Relaxed structures from a DFT study of Si(OEt)4 adsorbed on bare Ru(0001)

They can include metastable forms and reference structures, such as a clean host or a free molecule. Learned potentials proposed many of the starting structures, and made any amorphous part.

A slab (C8H20O4Ru64Si), relaxed in r2SCAN+rVV10 with the first 32 atoms held:
97
Lattice="10.788 0 0 -5.394 9.3427 0 0 0 30" pbc="T T F"
Ru 0 1.557 5
Ru 2.697 1.557 5
Ru 5.394 1.557 5
Ru 8.091 1.557 5
Ru -1.349 3.893 5
Ru 1.349 3.893 5
Ru 4.045 3.893 5
Ru 6.743 3.893 5
Ru -2.697 6.229 5
Ru 0 6.229 5
Ru 2.697 6.229 5
Ru 5.394 6.229 5
Ru -4.045 8.564 5
Ru -1.349 8.564 5
Ru 1.349 8.564 5
Ru 4.045 8.564 5
Ru 1.349 0.779 7.126
Ru 4.045 0.779 7.126
Ru 6.743 0.779 7.126
Ru 9.44 0.779 7.126
Ru 0 3.114 7.126
Ru 2.697 3.114 7.126
Ru 5.394 3.114 7.126
Ru 8.091 3.114 7.126
Ru -1.349 5.45 7.126
Ru 1.349 5.45 7.126
Ru 4.045 5.45 7.126
Ru 6.743 5.45 7.126
Ru -2.697 7.786 7.126
Ru 0 7.786 7.126
Ru 2.697 7.786 7.126
Ru 5.394 7.786 7.126
Ru 5.399 1.55 9.246
Ru 8.096 1.554 9.248
Ru -1.339 3.875 9.21
Ru 4.053 3.893 9.248
Ru -2.694 6.223 9.232
Ru 0.012 6.229 9.24
Ru -4.037 8.569 9.25
Ru 1.364 8.565 9.239
Ru 0.01 1.546 9.251
Ru 2.707 1.554 9.254
Ru 1.352 3.896 9.252
Ru 6.75 3.892 9.254
Ru 2.704 6.221 9.254
Ru 5.399 6.222 9.254
Ru -1.349 8.567 9.255
Ru 4.051 8.556 9.258
Ru 1.344 0.793 11.287
Ru 4.045 0.815 11.29
Ru 6.765 0.808 11.289
Ru 9.438 0.776 11.294
Ru -0.01 3.083 11.283
Ru 2.71 3.109 11.301
Ru 5.395 3.108 11.304
Ru 8.099 3.121 11.293
Ru -1.366 5.439 11.274
Ru 1.341 5.434 11.344
Ru 6.732 5.421 11.299
Ru 4.064 5.453 11.3
Ru -2.696 7.761 11.331
Ru 0.02 7.837 11.312
Ru 2.739 7.795 11.289
Ru 5.38 7.79 11.294
O 0.807 5.489 13.4
O -2.466 7.295 13.399
Si -0.865 6.314 13.46
O -0.084 7.865 13.509
H 2.326 3.157 13.64
H -4.819 8.614 13.757
H 1.338 9.275 13.841
H 1.913 7.613 14.025
H -2.423 9.231 14.136
C 1.072 8.286 14.24
H 8.891 3.17 14.34
H 2.616 5.49 14.375
C -2.799 8.24 14.425
H 0.769 3.047 14.484
C 1.75 3.525 14.506
C 1.625 5.029 14.48
H 7.612 5.289 14.576
C -4.292 8.271 14.659
H 6.119 7.281 14.919
O -1.175 5.696 14.964
C 8.597 3.532 15.331
C -2.393 5.032 15.3
H -2.275 7.931 15.336
H 2.289 3.202 15.401
H 1.167 5.377 15.409
H -4.536 8.968 15.465
H 7.668 3.03 15.611
C 0.777 8.377 15.72
H -0.015 9.105 15.903
H -1.413 3.259 16.047
H 0.459 7.414 16.123
H 1.674 8.701 16.25
H -2.708 5.404 16.281

A slab (C8H20O4Ru64Si), relaxed in r2SCAN+rVV10 with the first 32 atoms held:
97
Lattice="10.788 0 0 -5.394 9.3427 0 0 0 30" pbc="T T F"
Ru 0 1.557 5
Ru 2.697 1.557 5
Ru 5.394 1.557 5
Ru 8.091 1.557 5
Ru -1.349 3.893 5
Ru 1.349 3.893 5
Ru 4.045 3.893 5
Ru 6.743 3.893 5
Ru -2.697 6.229 5
Ru 0 6.229 5
Ru 2.697 6.229 5
Ru 5.394 6.229 5
Ru -4.045 8.564 5
Ru -1.349 8.564 5
Ru 1.349 8.564 5
Ru 4.045 8.564 5
Ru 1.349 0.779 7.126
Ru 4.045 0.779 7.126
Ru 6.743 0.779 7.126
Ru 9.44 0.779 7.126
Ru 0 3.114 7.126
Ru 2.697 3.114 7.126
Ru 5.394 3.114 7.126
Ru 8.091 3.114 7.126
Ru -1.349 5.45 7.126
Ru 1.349 5.45 7.126
Ru 4.045 5.45 7.126
Ru 6.743 5.45 7.126
Ru -2.697 7.786 7.126
Ru 0 7.786 7.126
Ru 2.697 7.786 7.126
Ru 5.394 7.786 7.126
Ru 8.1 1.55 9.249
Ru 0.014 1.552 9.249
Ru 5.397 1.553 9.249
Ru -1.335 3.885 9.247
Ru 1.36 3.885 9.249
Ru 4.053 3.885 9.25
Ru 6.748 3.886 9.245
Ru -2.688 6.228 9.247
Ru 2.707 6.225 9.236
Ru 5.401 6.224 9.249
Ru -4.034 8.56 9.249
Ru 1.358 8.559 9.239
Ru 4.054 8.559 9.237
Ru 2.706 1.552 9.269
Ru 0.012 6.225 9.25
Ru -1.342 8.561 9.25
Ru 1.325 0.75 11.334
Ru 4.074 0.755 11.333
Ru 6.768 0.779 11.286
Ru 9.422 0.78 11.286
Ru -0.028 3.132 11.283
Ru 5.433 3.137 11.284
Ru 8.096 3.108 11.296
Ru 2.704 3.154 11.337
Ru -1.34 5.447 11.296
Ru 6.746 5.446 11.295
Ru 1.343 5.466 11.288
Ru 4.063 5.466 11.287
Ru -2.693 7.741 11.287
Ru 0.014 7.765 11.289
Ru 2.699 7.786 11.298
Ru 5.389 7.762 11.288
O 1.382 0.73 13.647
O 4.015 0.787 13.648
O 2.673 3.126 13.642
H 6.033 1.168 13.704
H 10.139 1.018 13.754
H 1.73 4.934 13.789
H 5.191 7.909 13.856
H 4.199 5.288 14.007
H 0.266 8.05 13.966
Si 2.681 1.582 14.167
C 0.141 0.617 14.402
C 5.27 0.776 14.389
C 2.342 4.297 14.44
C 5.275 8.523 14.762
C 0.203 8.719 14.832
C 3.6 4.995 14.877
H 5.183 1.471 15.229
H 0.212 1.26 15.285
H 1.733 3.974 15.287
H 4.323 8.451 15.295
H 1.179 8.715 15.325
H 3.341 5.901 15.431
H 6.067 8.105 15.386
H 4.206 4.351 15.518
H -0.543 8.321 15.523
O 2.675 1.69 15.789
H -2.597 8.984 16.144
C 2.612 0.576 16.686
H 1.597 0.525 17.091
H 4.635 0.764 17.411
C 3.616 0.759 17.799
H 3.439 1.702 18.317
H -1.866 9.286 18.52

A slab (C8H20O4Ru64Si), relaxed in r2SCAN+rVV10 with the first 32 atoms held:
97
Lattice="10.788 0 0 -5.394 9.3427 0 0 0 30" pbc="T T F"
Ru 0 1.557 5
Ru 2.697 1.557 5
Ru 5.394 1.557 5
Ru 8.091 1.557 5
Ru -1.349 3.893 5
Ru 1.349 3.893 5
Ru 4.045 3.893 5
Ru 6.743 3.893 5
Ru -2.697 6.229 5
Ru 0 6.229 5
Ru 2.697 6.229 5
Ru 5.394 6.229 5
Ru -4.045 8.564 5
Ru -1.349 8.564 5
Ru 1.349 8.564 5
Ru 4.045 8.564 5
Ru 1.349 0.779 7.126
Ru 4.045 0.779 7.126
Ru 6.743 0.779 7.126
Ru 9.44 0.779 7.126
Ru 0 3.114 7.126
Ru 2.697 3.114 7.126
Ru 5.394 3.114 7.126
Ru 8.091 3.114 7.126
Ru -1.349 5.45 7.126
Ru 1.349 5.45 7.126
Ru 4.045 5.45 7.126
Ru 6.743 5.45 7.126
Ru -2.697 7.786 7.126
Ru 0 7.786 7.126
Ru 2.697 7.786 7.126
Ru 5.394 7.786 7.126
Ru 5.399 1.55 9.249
Ru 8.098 1.55 9.247
Ru -1.338 3.89 9.248
Ru 1.358 3.887 9.249
Ru 4.054 3.888 9.246
Ru 6.751 3.888 9.248
Ru -2.689 6.222 9.245
Ru 0.009 6.223 9.24
Ru 2.705 6.223 9.242
Ru 5.402 6.227 9.248
Ru -1.338 8.566 9.245
Ru 1.356 8.559 9.245
Ru 4.058 8.557 9.243
Ru 2.7 1.546 9.264
Ru 0.016 1.551 9.251
Ru -4.039 8.567 9.263
Ru 4.076 0.779 11.296
Ru 6.734 0.773 11.296
Ru 9.43 0.775 11.288
Ru -0.004 3.141 11.29
Ru 2.706 3.123 11.31
Ru 5.416 3.114 11.29
Ru 8.088 3.119 11.29
Ru -1.338 5.432 11.287
Ru 6.739 5.435 11.294
Ru 1.342 5.459 11.293
Ru 4.056 5.464 11.296
Ru -2.69 7.774 11.306
Ru 0.028 7.788 11.288
Ru 2.701 7.774 11.295
Ru 5.382 7.756 11.29
Ru 1.337 0.776 11.355
H 9.742 0.689 13.423
H -2.867 7.826 13.357
H 2.704 3.285 13.465
H -1.122 7.646 13.774
O 0.955 0.74 13.892
H -0.333 3.098 13.86
H 4.288 2.724 14.074
H 4.07 5.195 14.238
C -2.101 7.917 14.179
C -0.415 0.986 14.286
C 3.344 3.189 14.38
O -2.022 9.273 14.579
C -0.659 2.422 14.663
H 9.06 2.588 14.816
H -2.513 5.944 14.862
C 3.551 4.562 14.963
H 10.115 0.298 15.094
Si 2.126 0.854 15.052
H 2.593 5.028 15.201
O 2.669 2.357 15.311
C -2.515 6.958 15.271
H -0.121 2.692 15.575
H -3.516 7.181 15.644
H 4.155 4.501 15.87
H -1.809 7.005 16.102
O 1.421 0.389 16.435
H 3.924 0.525 17.507
C 1.801 0.83 17.741
H 1.859 1.922 17.748
C 3.117 0.224 18.178
H -2.336 8.478 18.181
H 0.993 0.526 18.41
H 3.368 0.56 19.186

The free adsorbate (C8H20O4Si), relaxed in r2SCAN+rVV10:
33
C8H20O4Si
Si -0.223 -0.208 -0.734
C -3.848 -1.733 -0.928
C -2.843 -0.641 -0.649
O -1.55 -1.09 -1.047
H -3.597 -2.635 -0.368
H -3.853 -1.98 -1.99
H -4.85 -1.411 -0.64
H -2.839 -0.387 0.419
H -3.098 0.269 -1.204
C 0.441 -0.594 3.146
C 0.055 -1.101 1.777
O -0.022 0.004 0.877
H 0.496 -1.42 3.857
H 1.415 -0.103 3.11
H -0.293 0.127 3.507
H 0.792 -1.825 1.411
H -0.916 -1.61 1.811
C 3.148 -0.768 -0.387
C 2.288 -0.569 -1.618
O 0.967 -1.067 -1.42
H 2.748 -0.209 0.461
H 3.187 -1.824 -0.116
H 4.166 -0.423 -0.576
H 2.248 0.491 -1.894
H 2.703 -1.117 -2.467
C 1.12 3.003 -0.402
C -0.295 2.519 -0.635
O -0.305 1.288 -1.355
H 1.646 3.118 -1.351
H 1.113 3.968 0.107
H 1.667 2.292 0.22
H -0.816 2.399 0.319
H -0.853 3.238 -1.24

A slab (C8H20O4Ru64Si), relaxed in rev-vdW-DF2 with the first 32 atoms held:
97
Lattice="10.8452 0 0 -5.4226 9.3922 0 0 0 30.159" pbc="T T F"
Ru 0 1.565 5.027
Ru 2.711 1.565 5.027
Ru 5.423 1.565 5.027
Ru 8.134 1.565 5.027
Ru -1.356 3.914 5.027
Ru 1.356 3.914 5.027
Ru 4.066 3.914 5.027
Ru 6.779 3.914 5.027
Ru -2.711 6.262 5.027
Ru 0 6.262 5.027
Ru 2.711 6.262 5.027
Ru 5.423 6.262 5.027
Ru -4.066 8.609 5.027
Ru -1.356 8.609 5.027
Ru 1.356 8.609 5.027
Ru 4.066 8.609 5.027
Ru 1.356 0.783 7.164
Ru 4.066 0.783 7.164
Ru 6.779 0.783 7.164
Ru 9.49 0.783 7.164
Ru 0 3.131 7.164
Ru 2.711 3.131 7.164
Ru 5.423 3.131 7.164
Ru 8.134 3.131 7.164
Ru -1.356 5.479 7.164
Ru 1.356 5.479 7.164
Ru 4.066 5.479 7.164
Ru 6.779 5.479 7.164
Ru -2.711 7.827 7.164
Ru 0 7.827 7.164
Ru 2.711 7.827 7.164
Ru 5.423 7.827 7.164
Ru 0.013 1.562 9.298
Ru 2.718 1.562 9.319
Ru 5.423 1.562 9.298
Ru 8.14 1.56 9.294
Ru -1.344 3.907 9.294
Ru 1.365 3.906 9.298
Ru 4.073 3.906 9.299
Ru 6.781 3.907 9.292
Ru -2.704 6.263 9.294
Ru 0.009 6.259 9.296
Ru 2.719 6.259 9.284
Ru 5.428 6.259 9.294
Ru -4.057 8.608 9.299
Ru -1.352 8.609 9.3
Ru 1.362 8.606 9.287
Ru 4.074 8.606 9.284
Ru 6.8 0.783 11.346
Ru 9.472 0.785 11.346
Ru -0.029 3.149 11.345
Ru 5.458 3.154 11.346
Ru 1.35 5.496 11.348
Ru 4.083 5.496 11.347
Ru -2.709 7.786 11.35
Ru 0.013 7.809 11.349
Ru 5.415 7.806 11.348
Ru 1.329 0.756 11.398
Ru 4.094 0.76 11.397
Ru 8.137 3.126 11.356
Ru 2.716 3.172 11.401
Ru -1.349 5.477 11.356
Ru 6.779 5.477 11.355
Ru 2.713 7.828 11.358
O 1.379 0.741 13.733
O 4.032 0.795 13.739
O 2.684 3.155 13.724
H 10.18 1.025 13.824
H 6.06 1.179 13.791
H 1.741 4.976 13.854
H 5.216 7.961 13.976
H 4.215 5.321 14.139
H 0.272 8.104 14.075
Si 2.688 1.599 14.258
C 0.13 0.639 14.49
C 5.292 0.791 14.487
C 2.337 4.329 14.525
C 5.295 8.595 14.877
C 0.199 8.782 14.943
C 3.59 5.024 14.999
H 5.205 1.5 15.326
H 0.193 1.306 15.366
H 1.698 4.004 15.36
H 4.335 8.529 15.414
H 1.179 8.786 15.447
H 6.092 8.188 15.517
H 3.316 5.935 15.553
H -0.556 8.382 15.636
H 4.183 4.372 15.659
O 2.677 1.726 15.89
H -2.59 9.077 16.333
C 2.614 0.644 16.833
H 1.582 0.587 17.22
H 4.625 0.912 17.6
C 3.589 0.896 17.966
H 3.375 1.861 18.447
H 3.502 0.102 18.722

A slab (C8H20O4Ru64Si), relaxed in vdW-DF2 with the first 32 atoms held:
97
Lattice="11.1785 0 0 -5.5893 9.6809 0 0 0 31.086" pbc="T T F"
Ru 0 1.613 5.181
Ru 2.795 1.613 5.181
Ru 5.589 1.613 5.181
Ru 8.384 1.613 5.181
Ru -1.398 4.034 5.181
Ru 1.398 4.034 5.181
Ru 4.191 4.034 5.181
Ru 6.987 4.034 5.181
Ru -2.795 6.455 5.181
Ru 0 6.455 5.181
Ru 2.795 6.455 5.181
Ru 5.589 6.455 5.181
Ru -4.191 8.874 5.181
Ru -1.398 8.874 5.181
Ru 1.398 8.874 5.181
Ru 4.191 8.874 5.181
Ru 1.398 0.807 7.384
Ru 4.191 0.807 7.384
Ru 6.987 0.807 7.384
Ru 9.782 0.807 7.384
Ru 0 3.227 7.384
Ru 2.795 3.227 7.384
Ru 5.589 3.227 7.384
Ru 8.384 3.227 7.384
Ru -1.398 5.647 7.384
Ru 1.398 5.647 7.384
Ru 4.191 5.647 7.384
Ru 6.987 5.647 7.384
Ru -2.795 8.068 7.384
Ru 0 8.068 7.384
Ru 2.795 8.068 7.384
Ru 5.589 8.068 7.384
Ru 0.014 1.609 9.586
Ru 2.801 1.611 9.607
Ru 5.587 1.609 9.585
Ru 8.39 1.609 9.577
Ru -1.386 4.028 9.579
Ru 1.408 4.026 9.586
Ru 4.195 4.026 9.586
Ru 6.989 4.028 9.576
Ru -2.788 6.456 9.579
Ru 0.008 6.452 9.579
Ru 2.802 6.451 9.57
Ru 5.595 6.451 9.578
Ru -4.183 8.874 9.586
Ru -1.394 8.875 9.585
Ru 1.404 8.87 9.572
Ru 4.199 8.871 9.57
Ru 1.376 0.783 11.742
Ru 4.216 0.784 11.737
Ru 7.009 0.806 11.691
Ru 9.763 0.808 11.694
Ru -0.028 3.244 11.694
Ru 5.623 3.248 11.692
Ru 8.387 3.221 11.702
Ru 2.801 3.265 11.747
Ru -1.389 5.646 11.703
Ru 6.986 5.645 11.701
Ru 1.391 5.664 11.695
Ru 4.207 5.665 11.694
Ru -2.791 8.03 11.697
Ru 5.581 8.047 11.694
Ru 0.013 8.051 11.696
Ru 2.796 8.068 11.705
O 1.476 0.798 14.328
H 6.135 1.292 14.314
O 2.785 3.204 14.326
O 4.11 0.841 14.362
H 10.592 0.993 14.381
H 1.916 5.072 14.428
H 5.569 8.233 14.581
H 4.401 5.34 14.735
H 0.269 8.5 14.701
Si 2.773 1.655 14.908
C 5.424 0.91 15.05
C 0.195 0.652 15.064
C 2.474 4.425 15.109
C 5.573 8.878 15.464
C 0.237 9.204 15.537
C 3.759 5.091 15.584
H 0.209 1.316 15.932
H 5.36 1.629 15.871
H 1.828 4.147 15.944
H 4.603 8.776 15.962
H 1.237 9.252 15.98
H 3.515 6.019 16.111
H -4.823 8.529 16.143
H 4.311 4.439 16.266
H -0.46 8.822 16.288
O 2.744 1.791 16.551
H -2.605 9.438 17.035
C 2.741 0.705 17.527
H 1.728 0.627 17.93
H 4.759 1.065 18.243
C 3.742 1.016 18.636
H 3.505 1.974 19.103
H 3.705 0.237 19.401
